Relaxed structures from a DFT study of interstitial Zn at the Ga core of the 90° Shockley partial in GaAs (F-43m)

They can include metastable forms and reference structures, such as a clean host or a free molecule. Learned potentials proposed many of the starting structures, and made any amorphous part.

The defect in the dipole's cell (As288Ga288Zn), relaxed in r2SCAN:
577
Lattice="19.6274 -19.6999 0.0151 21.968 19.6999 -0.0305 0 0 16.0337" pbc="T T T"
Ga 22.702 -15.985 0.016
As 22.614 -13.53 0.012
Ga 17.987 -12.711 0.011
Ga 24.89 -12.662 0.012
As 10.972 -10.271 0.017
As 17.963 -10.251 0.009
As 24.875 -10.225 0.007
Ga 20.281 -9.433 0.01
As 20.32 -6.977 0.011
As 27.204 -6.986 0.008
Ga 8.584 -6.151 0.015
Ga 15.698 -6.153 0.002
Ga 29.506 -6.184 0.023
Ga 22.638 -6.15 0.009
As 8.487 -3.687 0.02
As 15.83 -3.689 -0.002
As 22.753 -3.697 0.013
As 29.551 -3.743 0.021
Ga 3.8 -2.867 0.014
Ga 18.197 -2.873 0.004
Ga 25.072 -2.86 0.002
As 18.534 -0.428 0.003
As 25.382 -0.419 0.002
Ga 1.098 0.42 0.024
Ga 20.863 0.422 -0.003
As 28.137 2.815 0
As 35.434 2.816 -0.004
As 21.153 2.87 0.002
As 14.423 3.071 -0.001
Ga 30.545 3.564 0.049
Ga 23.491 3.7 0.003
Ga 37.735 3.705 -0.019
Ga 16.716 3.794 0.006
As 30.59 6.07 0.016
As 16.737 6.216 0.005
As 23.59 6.158 0.002
Ga 32.922 6.929 -0.012
Ga 12.145 7.007 -0.011
Ga 19.035 7.01 -0.001
Ga 25.921 6.971 0.006
As 12.134 9.43 -0.01
As 19.035 9.45 -0.003
As 25.946 9.434 -0.002
Ga 14.436 10.219 0.02
Ga 28.272 10.245 0.004
Ga 21.333 10.27 -0.008
As 14.407 12.65 0.048
As 21.284 12.722 -0.017
As 28.237 12.713 -0.01
Ga 16.691 13.47 -0.017
Ga 23.583 13.543 -0.016
As 23.47 15.998 -0.027
Ga 18.848 16.797 -0.024
As 3.439 -0.414 0.086
Ga 7.771 0.463 0.059
Ga 31.861 -3.029 0.171
Ga 14.054 0.681 0.165
As 32.373 -0.638 0.632
Ga 11.328 0.584 1.573
As 34.678 -0.615 1.708
As 12.236 -3.609 1.881
As 28.708 -0.457 1.947
As 10.964 2.976 1.939
As 16.975 -16.817 2.005
Ga 19.271 -15.982 2.016
As 19.162 -13.529 2.013
As 26.037 -13.489 2
Ga 14.457 -12.758 2.012
Ga 21.463 -12.707 2.016
As 14.459 -10.272 2.009
As 21.435 -10.255 2.012
As 28.306 -10.249 1.997
Ga 30.617 -9.493 2.008
Ga 9.81 -9.414 2.026
Ga 16.792 -9.441 2.016
Ga 23.736 -9.423 2.015
As 30.606 -7.075 2.01
As 16.835 -6.969 2.021
As 23.768 -6.976 2.013
As 9.818 -6.917 2.017
Ga 19.174 -6.157 2.017
Ga 26.076 -6.164 2.009
Ga 12.17 -6.099 1.952
As 5.017 -3.672 2.024
As 19.299 -3.697 2.025
As 26.163 -3.714 2.006
Ga 35.097 -3.025 1.982
Ga 21.639 -2.862 2.015
Ga 28.471 -2.914 2.018
Ga 14.665 -2.831 1.972
As 15.138 -0.391 2.04
As 21.926 -0.413 2.021
Ga 17.47 0.426 2.007
Ga 24.267 0.427 1.99
Ga 39.293 0.432 1.976
As 4.225 2.879 2.004
As 17.733 2.875 2.012
As 24.627 2.871 2.011
Ga 34.134 3.555 1.99
Ga 20.046 3.701 2.012
Ga 27.007 3.668 2.008
Ga 6.467 3.778 1.987
Ga 13.246 3.824 1.986
As 27.082 6.138 2.011
As 34.089 6.062 1.987
As 13.272 6.24 2.009
As 20.139 6.156 2.006
Ga 29.434 6.923 2.026
Ga 8.694 7.027 1.964
Ga 15.586 6.989 2.011
Ga 22.451 6.986 2.006
As 15.586 9.419 2.018
As 22.477 9.444 2
As 29.458 9.417 2.008
Ga 17.879 10.242 2.004
Ga 24.791 10.269 2.001
As 17.836 12.684 1.997
As 24.759 12.731 1.992
Ga 20.12 13.521 1.991
Ga 27.075 13.563 1.998
As 20.01 15.972 1.976
Ga 22.284 16.814 1.978
As 21.973 19.272 1.991
Ga 32.895 -6.3 2.097
Ga 7.331 -2.801 2.063
Ga 4.621 0.432 2.077
As 31.688 2.746 2.102
As 32.853 -3.878 2.197
As 7.013 -0.34 2.216
Ga 30.981 0.364 2.372
As 11.794 -0.425 3.743
Ga 35.69 0.402 3.829
Ga 11.152 -2.826 3.934
As 38.082 -0.431 3.899
Ga 27.646 0.386 3.942
As 20.43 -16.821 4.019
Ga 22.715 -15.986 4.028
As 15.668 -13.547 4.012
As 22.61 -13.538 4.02
Ga 17.987 -12.72 4.016
Ga 24.896 -12.707 4.021
As 10.976 -10.273 4.024
As 17.965 -10.259 4.015
As 24.861 -10.267 4.017
Ga 27.157 -9.469 4.009
Ga 13.299 -9.407 4.008
Ga 20.284 -9.439 4.017
As 20.325 -6.982 4.016
As 27.157 -7.042 4.014
As 13.32 -6.914 3.992
Ga 29.468 -6.326 4.014
Ga 22.641 -6.152 4.016
Ga 15.673 -6.115 4.018
Ga 8.662 -6.026 4.028
As 29.45 -3.918 4.005
As 36.236 -3.767 4.005
As 22.758 -3.699 4.015
As 15.768 -3.639 4.027
As 8.675 -3.509 4.035
Ga 3.778 -2.879 4.02
Ga 18.157 -2.852 4.022
Ga 25.078 -2.877 4.01
As 3.437 -0.423 4.028
As 25.334 -0.424 4.006
Ga 1.12 0.425 4.002
Ga 20.831 0.424 4.037
As 28.143 2.82 4.034
As 35.408 2.848 3.975
As 14.299 2.895 3.981
As 21.156 2.871 4.018
As 7.564 3.006 4.004
Ga 16.609 3.695 4.011
Ga 23.493 3.705 4.012
Ga 37.739 3.692 3.97
Ga 9.833 3.838 3.987
As 16.693 6.141 4.011
As 23.598 6.166 4.01
As 9.845 6.255 3.96
Ga 32.932 6.929 4.001
Ga 12.142 7.031 4.014
Ga 18.997 6.965 4.009
Ga 25.93 6.987 4.008
As 12.133 9.45 4.014
As 19.018 9.413 4.004
As 25.968 9.458 4.003
Ga 14.447 10.196 4.031
Ga 21.317 10.249 4.004
Ga 28.299 10.29 4.003
As 21.275 12.703 3.995
As 28.298 12.778 3.996
Ga 16.691 13.486 4.004
Ga 23.573 13.53 3.994
As 23.455 15.984 3.984
Ga 18.849 16.818 3.966
As 18.473 -0.404 4.065
Ga 14.081 0.443 4.067
Ga 30.569 3.591 4.104
As 30.591 6.085 4.057
As 14.429 12.616 4.057
Ga 31.669 -3.054 4.198
Ga 8.058 0.62 4.299
As 31.142 -0.649 4.695
Ga 10.285 0.608 5.36
As 28.875 -0.62 5.798
As 34.802 -0.483 5.874
Ga 39.231 0.415 5.925
As 10.947 2.923 5.927
As 16.948 -16.827 6.011
Ga 19.255 -15.996 6.02
As 19.152 -13.54 6.024
As 26.038 -13.495 6.036
Ga 14.499 -12.712 6.018
Ga 21.457 -12.718 6.026
As 21.427 -10.263 6.024
As 28.308 -10.251 6.015
As 14.481 -10.241 6.009
Ga 30.612 -9.473 6.036
Ga 9.813 -9.408 6.027
Ga 16.809 -9.424 6.016
Ga 23.729 -9.436 6.021
As 30.603 -7.051 6.041
As 16.849 -6.96 6.01
As 23.757 -6.989 6.023
As 9.822 -6.911 6.03
Ga 19.186 -6.151 6.017
Ga 26.066 -6.198 6.025
Ga 12.168 -6.074 6.016
As 26.132 -3.754 6.024
As 4.992 -3.704 6.014
As 19.314 -3.695 6.013
As 12.223 -3.581 6.022
Ga 28.436 -3.022 5.999
Ga 21.656 -2.862 6.021
Ga 35.077 -2.944 5.99
Ga 7.291 -2.816 6.024
As 21.969 -0.415 6.023
Ga 24.299 0.432 6.024
As 4.222 2.883 6.02
As 17.705 2.865 6.022
As 24.624 2.878 6.021
Ga 13.233 3.738 5.993
Ga 20.028 3.691 6.018
Ga 26.986 3.689 6.012
Ga 34.226 3.675 6.021
Ga 6.479 3.769 6.032
As 20.13 6.148 6.015
As 34.149 6.144 6.002
As 13.26 6.178 6.002
As 27.078 6.155 6.017
Ga 8.7 7.019 5.984
Ga 15.568 6.958 6.017
Ga 22.445 6.976 6.013
Ga 29.421 6.966 6.033
As 15.585 9.389 6.025
As 22.472 9.434 6.008
As 29.453 9.446 6.014
Ga 17.876 10.225 6.007
Ga 24.787 10.255 6.007
As 17.842 12.668 5.997
As 24.749 12.714 5.998
Ga 20.118 13.529 5.994
Ga 27.062 13.539 5.996
As 20.005 15.986 5.977
Ga 22.282 16.826 5.984
As 21.964 19.285 5.963
Ga 32.904 -6.297 6.067
As 32.87 -3.872 6.121
Ga 14.636 -2.79 6.059
As 6.742 -0.402 6.095
Ga 4.461 0.422 6.058
Ga 17.334 0.423 6.082
As 31.904 2.811 6.111
As 14.937 -0.338 6.2
Ga 32.561 0.417 6.349
As 10.181 -0.401 7.651
Ga 10.802 -2.793 7.923
Ga 35.901 0.362 7.876
Ga 9.862 3.785 7.936
As 20.418 -16.823 8.029
Ga 22.704 -15.988 8.031
As 15.671 -13.539 8.026
As 22.616 -13.533 8.031
Ga 17.987 -12.711 8.029
Ga 24.896 -12.669 8.027
As 10.979 -10.258 8.035
As 17.964 -10.248 8.026
As 24.876 -10.23 8.028
Ga 13.309 -9.426 8.017
Ga 20.283 -9.43 8.028
Ga 27.182 -9.434 8.024
As 20.325 -6.972 8.027
As 27.204 -6.99 8.032
As 13.353 -6.948 7.997
Ga 29.509 -6.193 8.044
Ga 8.588 -6.131 8.034
Ga 15.701 -6.143 8.02
Ga 22.646 -6.145 8.029
As 36.228 -3.791 7.982
As 8.493 -3.67 8.036
As 15.831 -3.683 8.014
As 22.772 -3.689 8.028
As 29.561 -3.746 8.038
Ga 3.798 -2.869 8.028
Ga 18.197 -2.868 8.025
Ga 25.101 -2.862 8.033
As 18.547 -0.425 8.021
As 25.509 -0.421 7.959
As 38.215 -0.439 7.962
Ga 1.089 0.418 8.032
Ga 20.879 0.42 8.025
Ga 27.91 0.41 7.965
As 35.431 2.81 8.004
As 7.625 2.886 8.006
As 21.155 2.869 8.023
As 28.191 2.855 7.991
As 14.369 3.005 8.016
Ga 23.492 3.701 8.027
Ga 37.735 3.698 8
Ga 16.656 3.759 8.023
As 30.6 6.109 8.026
As 9.842 6.211 7.977
As 16.718 6.189 8.025
As 23.591 6.158 8.021
Ga 32.937 6.947 8.011
Ga 12.137 7.002 8.002
Ga 19.015 6.997 8.018
Ga 25.923 6.967 8.026
As 12.131 9.426 8.015
As 19.026 9.441 8.017
As 25.948 9.432 8.016
Ga 14.441 10.189 8.024
Ga 21.325 10.266 8.01
Ga 28.273 10.251 8.023
As 14.42 12.611 8.043
As 21.279 12.719 8.002
As 28.241 12.719 8.008
Ga 16.69 13.471 7.993
Ga 23.579 13.542 8.001
As 23.467 15.997 7.991
Ga 18.846 16.799 7.983
As 3.431 -0.418 8.085
Ga 7.896 0.41 8.069
Ga 30.594 3.623 8.069
Ga 31.88 -3.03 8.175
Ga 13.9 0.624 8.277
As 32.406 -0.634 8.564
Ga 11.656 0.597 9.298
As 34.694 -0.619 9.754
As 12.236 -3.572 9.874
As 10.994 2.917 9.9
As 16.964 -16.823 10.026
Ga 19.262 -15.984 10.032
As 19.159 -13.53 10.031
As 26.042 -13.498 10.018
Ga 14.458 -12.757 10.032
Ga 21.462 -12.706 10.031
As 14.463 -10.269 10.027
As 21.437 -10.252 10.03
As 28.308 -10.265 10.026
Ga 30.606 -9.48 10.03
Ga 9.815 -9.403 10.045
Ga 16.795 -9.437 10.033
Ga 23.739 -9.417 10.033
As 30.597 -7.059 10.045
As 16.842 -6.966 10.036
As 23.777 -6.968 10.032
As 9.825 -6.904 10.033
Ga 19.182 -6.153 10.034
Ga 26.086 -6.151 10.034
Ga 12.172 -6.063 9.965
As 5.012 -3.677 10.042
As 19.318 -3.693 10.037
As 26.193 -3.7 10.037
Ga 35.09 -3.034 9.998
Ga 21.665 -2.856 10.035
Ga 14.683 -2.813 9.996
As 28.791 -0.452 10.044
As 22.017 -0.412 10.016
Ga 17.514 0.418 10.043
Ga 24.394 0.415 10.006
Ga 39.263 0.422 9.988
As 4.225 2.877 10.022
As 17.732 2.872 10.022
As 24.656 2.868 10.018
Ga 34.128 3.549 10.009
Ga 20.04 3.704 10.027
Ga 27.033 3.652 10.038
Ga 6.472 3.767 9.971
Ga 13.228 3.84 9.988
As 27.096 6.129 10.022
As 34.096 6.061 10.004
As 20.138 6.157 10.021
As 13.278 6.25 10.021
Ga 29.443 6.932 10.049
Ga 8.706 7.003 9.986
Ga 15.588 6.996 10.028
Ga 22.45 6.987 10.023
As 15.585 9.423 10.038
As 22.476 9.444 10.017
As 29.462 9.425 10.025
Ga 17.875 10.25 10.02
Ga 24.79 10.268 10.017
As 17.829 12.692 10.014
As 24.756 12.729 10.009
Ga 20.113 13.527 10.006
Ga 27.072 13.559 10.015
As 20 15.976 9.991
Ga 22.274 16.816 9.991
As 21.953 19.272 9.994
Ga 32.906 -6.344 10.076
Ga 28.51 -2.903 10.056
Ga 7.329 -2.815 10.078
As 15.219 -0.4 10.059
Ga 4.603 0.428 10.074
As 31.692 2.772 10.097
As 32.874 -3.951 10.163
As 6.985 -0.359 10.187
Ga 31.069 0.369 10.319
As 11.783 -0.38 11.646
Ga 11.174 -2.776 11.934
As 38.094 -0.43 11.938
Ga 35.675 0.362 11.891
Ga 9.852 3.765 11.889
As 20.426 -16.819 12.034
Ga 22.71 -15.98 12.039
As 15.663 -13.558 12.03
As 22.612 -13.53 12.036
Ga 17.98 -12.723 12.033
Ga 24.898 -12.695 12.029
As 10.979 -10.275 12.04
As 17.966 -10.261 12.032
As 24.873 -10.25 12.033
Ga 13.298 -9.402 12.022
Ga 20.284 -9.437 12.034
Ga 27.171 -9.44 12.027
As 20.332 -6.979 12.033
As 27.187 -7.004 12.037
As 13.322 -6.906 12.001
Ga 29.485 -6.214 12.047
Ga 15.679 -6.12 12.036
Ga 22.649 -6.143 12.036
Ga 8.666 -6.021 12.043
As 36.227 -3.757 12.032
As 22.783 -3.691 12.035
As 15.784 -3.649 12.04
As 8.689 -3.501 12.047
Ga 3.77 -2.882 12.032
Ga 18.174 -2.855 12.035
As 3.42 -0.425 12.029
As 25.439 -0.418 12.044
Ga 1.101 0.424 12.009
Ga 14.09 0.422 12.039
Ga 20.902 0.422 12.033
As 35.385 2.82 11.999
As 14.305 2.89 11.975
As 21.174 2.873 12.022
As 7.555 3.018 12.025
Ga 16.612 3.699 12.018
Ga 23.512 3.7 12.025
Ga 37.713 3.676 11.991
As 16.696 6.148 12.028
As 9.863 6.201 11.99
As 23.607 6.163 12.02
Ga 32.935 6.924 12.02
Ga 12.144 7.038 12.016
Ga 18.999 6.971 12.023
Ga 25.939 6.982 12.021
As 19.017 9.42 12.019
As 12.128 9.457 12.029
As 25.972 9.455 12.016
Ga 14.444 10.208 12.049
Ga 21.315 10.253 12.019
Ga 28.303 10.29 12.022
As 21.27 12.707 12.011
As 28.301 12.779 12.012
Ga 16.681 13.499 12.021
Ga 23.568 13.53 12.009
As 23.447 15.985 11.999
Ga 18.843 16.824 11.987
As 29.507 -3.79 12.076
Ga 31.775 -2.986 12.136
Ga 25.109 -2.858 12.051
As 32.281 -0.65 12.09
As 18.558 -0.414 12.064
As 28.16 2.818 12.064
Ga 30.566 3.584 12.121
As 30.598 6.082 12.073
As 14.419 12.627 12.076
Ga 27.811 0.352 12.159
Ga 7.881 0.622 12.276
Ga 10.16 0.568 13.176
Ga 39.248 0.41 13.949
As 16.943 -16.831 14.029
Ga 19.249 -15.996 14.036
As 19.152 -13.538 14.04
As 26.035 -13.479 14.05
Ga 14.484 -12.728 14.032
Ga 21.457 -12.712 14.041
As 14.475 -10.252 14.022
As 21.432 -10.257 14.04
As 28.314 -10.253 14.026
Ga 30.611 -9.454 14.047
Ga 9.815 -9.412 14.043
Ga 16.804 -9.434 14.033
Ga 23.734 -9.42 14.035
As 16.849 -6.97 14.028
As 23.773 -6.972 14.041
As 9.825 -6.913 14.043
Ga 19.185 -6.156 14.034
Ga 26.083 -6.151 14.041
Ga 12.172 -6.076 14.026
As 4.987 -3.707 14.03
As 19.317 -3.7 14.029
As 12.234 -3.573 14.022
Ga 21.659 -2.864 14.033
Ga 35.086 -2.913 14.029
Ga 7.293 -2.842 14.028
As 34.822 -0.465 13.994
As 21.978 -0.418 14.039
Ga 24.306 0.422 14.028
As 4.216 2.887 14.033
As 10.993 2.947 13.97
As 17.725 2.879 14.026
As 24.632 2.873 14.036
Ga 34.187 3.629 14.039
Ga 20.047 3.697 14.022
Ga 26.997 3.692 14.042
Ga 6.464 3.792 14.048
Ga 13.308 3.802 13.983
As 34.135 6.112 14.023
As 13.277 6.223 14.014
As 20.139 6.154 14.026
As 27.079 6.157 14.035
Ga 8.704 7.012 13.991
Ga 15.589 6.989 14.032
Ga 22.454 6.977 14.024
As 15.586 9.418 14.05
As 22.475 9.435 14.021
As 29.456 9.438 14.033
Ga 17.881 10.238 14.023
Ga 24.789 10.254 14.019
As 17.839 12.677 14.014
As 24.748 12.714 14.011
Ga 20.116 13.534 14.012
Ga 27.061 13.535 14.009
As 20.002 15.987 13.997
Ga 22.279 16.827 14.003
As 21.978 19.286 13.989
As 30.606 -7.029 14.054
Ga 32.903 -6.258 14.091
As 32.87 -3.838 14.136
As 26.191 -3.709 14.055
Ga 14.657 -2.802 14.068
Ga 28.474 -2.803 14.059
As 29.084 -0.461 14.065
As 6.694 -0.422 14.117
As 15.035 -0.349 14.142
Ga 4.416 0.424 14.069
Ga 17.416 0.433 14.056
As 31.857 2.758 14.127
Ga 29.426 6.954 14.054
Ga 32.396 0.318 14.285
Zn 11.922 0.913 15.109
As 10.039 -0.513 15.734
Ga 27.743 0.355 15.888
Ga 35.961 0.386 15.918
As 20.419 -16.822 16.043
As 15.67 -13.536 16.041
Ga 13.304 -9.439 16.03
Ga 27.18 -9.426 16.029
As 13.35 -6.958 16.009
As 36.232 -3.796 16.008
Ga 10.827 -2.897 15.961
As 38.253 -0.44 16.002
As 7.611 2.922 16.025
Ga 9.855 3.802 15.981
As 9.845 6.224 15.994
